Relaxed structures: SrRu2SiP

One point defect at a time was put into SrRu2SiP: Sr vacancy; P-on-Ru antisite; O interstitial. The perfect cell has 25 atoms. Its lattice was held, and the atoms relaxed.

A neutral Sr vacancy in SrRu2SiP (I4mm), 25-atom cell, relaxed in r2SCAN:
{"group": "I4", "cell": {"a": 9.259, "c": 10.509}, "sites": [["P", "2a", 0, 0, 0.0462], ["P", "8c", 0.1007, 0.6993, 0.5443], ["Ru", "4b", 0, 0.5, 0.145], ["Ru", "8c", 0.0991, 0.1998, 0.1439], ["Ru", "8c", 0.0996, 0.1993, 0.6432], ["Si", "2a", 0, 0, 0.7486], ["Si", "8c", 0.1011, 0.7008, 0.2506], ["Sr", "8c", 0.1034, 0.698, 0.8982]]}

A neutral Sr vacancy in SrRu2SiP (I4mm), 25-atom cell, relaxed in PBEsol:
{"group": "I4", "cell": {"a": 9.213, "c": 10.191}, "sites": [["P", "2a", 0, 0, 0.0425], ["P", "8c", 0.101, 0.6991, 0.5385], ["Ru", "4b", 0, 0.5, 0.1446], ["Ru", "8c", 0.0991, 0.1998, 0.1444], ["Ru", "8c", 0.0996, 0.1994, 0.6419], ["Si", "2a", 0, 0, 0.753], ["Si", "8c", 0.1012, 0.7009, 0.2576], ["Sr", "8c", 0.1016, 0.6993, 0.8978]]}

A neutral P-on-Ru antisite in SrRu2SiP (I4mm), 25-atom cell, relaxed in r2SCAN:
25
Lattice="-2.0703 -6.2108 5.2546 6.2108 -2.0703 5.2546 2.0703 6.2108 5.2546" pbc="T T T"
Ru 0.036 -2.067 2.546
Ru 2.158 -0.045 2.634
Si 0.057 -0.016 3.646
Sr 2.042 -2.197 5.237
Sr 1.959 2.135 5.188
Sr -2.01 -6.167 5.326
P 3.809 -0.003 6.439
P 4.186 4.137 6.73
P 4.136 -4.13 6.855
P 0.037 -4.141 7.019
P 5.614 0.014 7.723
Ru 4.136 1.999 7.72
Ru 4.135 -1.981 7.801
Ru 2.039 0.018 7.805
Ru 0.081 -2.027 7.886
Ru 2.117 -4.128 7.966
Si 2.095 2.069 8.917
Si 6.252 2.084 8.886
Si 2.124 -2.015 9.046
Si 2.1 -6.246 9.064
Sr 4.238 -4.15 10.542
Sr 4.157 0.048 10.551
P 6.207 -2.041 12.024
Ru 4.173 -2.078 13.089
Ru 6.207 0.012 13.139

A neutral P-on-Ru antisite in SrRu2SiP (I4mm), 25-atom cell, relaxed in PBEsol:
25
Lattice="-2.0601 -6.1802 5.0954 6.1802 -2.0601 5.0954 2.0601 6.1802 5.0954" pbc="T T T"
Ru 0.035 -2.06 2.466
Ru 2.132 -0.05 2.548
Si 0.052 -0.042 3.637
Sr 1.962 2.119 5.021
Sr 2.037 -2.18 5.077
Sr -2.007 -6.123 5.164
P 3.816 -0.005 6.232
P 4.158 4.111 6.464
P 4.121 -4.099 6.578
P 0.01 -4.119 6.761
Ru 4.124 1.988 7.5
Ru 0.074 -2.006 7.641
Ru 4.123 -1.971 7.577
Ru 2.026 0.014 7.565
P 5.64 0.009 7.551
Ru 2.102 -4.102 7.696
Si 2.075 2.058 8.694
Si 6.225 2.102 8.697
Si 2.088 -6.212 8.808
Si 2.11 -2.011 8.836
Sr 4.202 -4.155 10.221
Sr 4.119 0.06 10.228
P 6.18 -2.037 11.571
Ru 4.153 -2.064 12.668
Ru 6.176 0.01 12.703

A neutral O interstitial in SrRu2SiP (I4mm), 25-atom cell, relaxed in r2SCAN:
{"group": "I4", "cell": {"a": 9.259, "c": 10.509}, "sites": [["O", "2a", 0, 0, 0.6869], ["P", "2a", 0, 0, 0.8514], ["P", "8c", 0.1013, 0.6971, 0.3275], ["Ru", "4b", 0, 0.5, 0.4298], ["Ru", "8c", 0.1012, 0.2017, 0.9364], ["Ru", "8c", 0.1016, 0.2023, 0.4235], ["Si", "2a", 0, 0, 0.5212], ["Si", "8c", 0.1015, 0.6964, 0.0392], ["Sr", "2a", 0, 0, 0.1842], ["Sr", "8c", 0.0962, 0.7068, 0.6844]]}

A neutral O interstitial in SrRu2SiP (I4mm), 25-atom cell, relaxed in PBEsol:
{"group": "I4", "cell": {"a": 9.213, "c": 10.191}, "sites": [["O", "2a", 0, 0, 0.6873], ["P", "2a", 0, 0, 0.8551], ["P", "8c", 0.1017, 0.6958, 0.3208], ["Ru", "4b", 0, 0.5, 0.4293], ["Ru", "8c", 0.1018, 0.2029, 0.9391], ["Ru", "8c", 0.1024, 0.2038, 0.4204], ["Si", "2a", 0, 0, 0.5172], ["Si", "8c", 0.1015, 0.6951, 0.047], ["Sr", "2a", 0, 0, 0.1839], ["Sr", "8c", 0.0953, 0.7102, 0.6841]]}
